Relaxed structures: Tl2Po

The amount of Sb in Tl2Po was varied, by putting it in place of one Po atom (site 1 of 3) in cells of 27 and 18 atoms. In each cell the atoms and the lattice relaxed.

Tl2Po (P3), relaxed in rVV10 (our DFT code):
{"group": "P3", "cell": {"a": 8.647, "c": 5.172}, "sites": [["Po", "1a", 0, 0, 0.577], ["Po", "1b", "1/3", "2/3", 0.7674], ["Po", "1c", "2/3", "1/3", 0.8086], ["Tl", "3d", 0.0121, 0.2812, 0.0232], ["Tl", "3d", 0.3988, 0.3866, 0.3944]]}

Sb substituting for Po (site 1 of 3) in Tl2Po (P3), 11.1% Sb, spin-polarized, relaxed in r2SCAN+rVV10 (our DFT code):
{"group": "R3", "cell": {"a": 14.389, "c": 15.74}, "sites": [["Po", "3a", 0, 0, 0.5216], ["Po", "3a", 0, 0, 0.8624], ["Po", "9b", 0.002, 0.3435, 0.9061], ["Po", "9b", 0.0177, 0.6721, 0.6176], ["Sb", "3a", 0, 0, 0.1806], ["Tl", "9b", 0.0699, 0.5485, 0.1308], ["Tl", "9b", 0.0718, 0.5481, 0.4662], ["Tl", "9b", 0.0733, 0.5669, 0.8083], ["Tl", "9b", 0.1768, 0.0771, 0.3325], ["Tl", "9b", 0.179, 0.0545, 0.0123], ["Tl", "9b", 0.1804, 0.0798, 0.6732]]}

Sb substituting for Po (site 1 of 3) in Tl2Po (P3), 11.1% Sb, spin-polarized, relaxed in rVV10 (our DFT code):
{"group": "R3", "cell": {"a": 14.719, "c": 15.885}, "sites": [["Po", "3a", 0, 0, 0.5169], ["Po", "3a", 0, 0, 0.8583], ["Po", "9b", 0.0033, 0.3434, 0.9079], ["Po", "9b", 0.0148, 0.6726, 0.6212], ["Sb", "3a", 0, 0, 0.1756], ["Tl", "9b", 0.0681, 0.5464, 0.1325], ["Tl", "9b", 0.0705, 0.5489, 0.4681], ["Tl", "9b", 0.0708, 0.5643, 0.8075], ["Tl", "9b", 0.1751, 0.0772, 0.3312], ["Tl", "9b", 0.1785, 0.0771, 0.6723], ["Tl", "9b", 0.1792, 0.057, 0.0109]]}

Sb substituting for Po (site 1 of 3) in Tl2Po (P3), 11.1% Sb, spin-polarized, relaxed in BEEF-vdW (VASP) (doubtful):
{"group": "R3", "cell": {"a": 15.101, "c": 16.37}, "sites": [["Po", "3a", 0, 0, 0.5146], ["Po", "3a", 0, 0, 0.8498], ["Po", "9b", 0.0007, 0.3395, 0.9068], ["Po", "9b", 0.0015, 0.6771, 0.9601], ["Sb", "3a", 0, 0, 0.1699], ["Tl", "9b", 0.0683, 0.5528, 0.1415], ["Tl", "9b", 0.0685, 0.5497, 0.473], ["Tl", "9b", 0.0761, 0.5645, 0.813], ["Tl", "9b", 0.1724, 0.0697, 0.326], ["Tl", "9b", 0.1771, 0.0618, 0.0034], ["Tl", "9b", 0.1802, 0.0778, 0.6668]]}

Sb substituting for Po (site 1 of 3) in Tl2Po (P3), 11.1% Sb, spin-polarized, relaxed in LDA (CP2K) (doubtful):
{"group": "R3", "cell": {"a": 14.155, "c": 15.137}, "sites": [["Po", "3a", 0, 0, 0.5175], ["Po", "3a", 0, 0, 0.8677], ["Po", "9b", 0.0014, 0.3495, 0.9058], ["Po", "9b", 0.0267, 0.6766, 0.618], ["Sb", "3a", 0, 0, 0.1759], ["Tl", "9b", 0.0682, 0.5447, 0.1249], ["Tl", "9b", 0.0715, 0.5729, 0.8087], ["Tl", "9b", 0.0722, 0.5442, 0.4638], ["Tl", "9b", 0.1763, 0.0823, 0.6769], ["Tl", "9b", 0.1765, 0.0796, 0.3337], ["Tl", "9b", 0.1817, 0.047, 0.0165]]}

Sb substituting for Po (site 1 of 3) in Tl2Po (P3), 16.7% Sb, relaxed in r2SCAN+rVV10 (our DFT code):
18
Lattice="8.5878 0 0 -4.2939 7.4373 0 0 0 9.5537" pbc="T T T"
Tl -1.182 2.055 0.209
Tl 3.105 5.386 0.209
Tl -1.923 7.434 0.209
Tl 5.274 0.003 1.881
Tl 1.659 2.868 1.881
Tl 5.948 4.566 1.881
Sb 0 0 2.74
Po 4.294 2.479 3.785
Po 0 4.958 3.78
Tl -1.13 1.965 4.874
Tl 3.157 5.476 4.874
Tl -2.027 7.433 4.874
Tl 5.136 0.003 6.562
Tl 1.728 2.988 6.562
Tl 6.017 4.447 6.562
Po 0 0 7.564
Po 4.294 2.479 8.545
Po 0 4.958 8.539

Sb substituting for Po (site 1 of 3) in Tl2Po (P3), 16.7% Sb, relaxed in rVV10 (our DFT code):
18
Lattice="8.7562 0 0 -4.3781 7.5831 0 0 0 9.7321" pbc="T T T"
Tl 2.386 0.004 0.17
Tl 7.56 2.065 0.17
Tl 3.188 5.514 0.17
Tl 1.705 2.96 1.932
Tl -2.667 4.626 1.932
Tl 0.962 7.579 1.932
Sb 0 0 2.682
Po 4.378 2.528 3.927
Po 0 5.055 3.935
Tl 2.291 0.003 4.921
Tl 7.608 1.982 4.921
Tl 3.236 5.598 4.921
Tl 1.767 3.066 6.716
Tl -2.606 4.52 6.716
Tl 0.84 7.58 6.716
Po 0 0 7.611
Po 4.378 2.528 8.778
Po 0 5.055 8.787

Sb substituting for Po (site 1 of 3) in Tl2Po (P3), 16.7% Sb, relaxed in BEEF-vdW (VASP) (doubtful: it relaxed to a cell whose proportions differ from the given one's by over 8%):
18
Lattice="8.6848 0 0 -4.3424 7.5212 0 0 0 10.8656" pbc="T T T"
Tl 1.768 3.067 2.378
Tl -2.57 4.456 2.378
Tl 0.802 7.519 2.378
Sb 0 0 2.473
Po 4.342 2.507 4.895
Po 0 5.014 4.898
Tl 2.139 0.002 5.065
Tl 7.614 1.852 5.065
Tl 3.274 5.668 5.065
Tl 1.82 3.154 7.799
Tl -2.521 4.368 7.799
Tl 0.701 7.52 7.799
Po 0 0 7.909
Po 4.342 2.507 10.326
Po 0 5.014 10.326
Tl 2.145 0.001 10.649
Tl 7.611 1.857 10.649
Tl 3.271 5.663 10.649

Sb substituting for Po (site 1 of 3) in Tl2Po (P3), 16.7% Sb, relaxed in LDA (CP2K):
18
Lattice="8.4374 0 0 -4.2187 7.307 0 0 0 9.2888" pbc="T T T"
Tl -1.158 2.008 0.24
Tl 3.058 5.3 0.24
Tl -1.9 7.306 0.24
Tl 1.643 2.849 1.789
Tl -2.573 4.46 1.789
Tl 0.93 7.306 1.789
Sb 0 0 2.611
Po 4.219 2.436 3.704
Po 0 4.871 3.707
Tl -1.105 1.916 4.752
Tl 3.111 5.392 4.752
Tl -2.007 7.306 4.752
Tl 1.701 2.95 6.353
Tl -2.514 4.358 6.353
Tl 0.813 7.305 6.353
Po 0 0 7.346
Po 4.219 2.436 8.33
Po 0 4.871 8.334
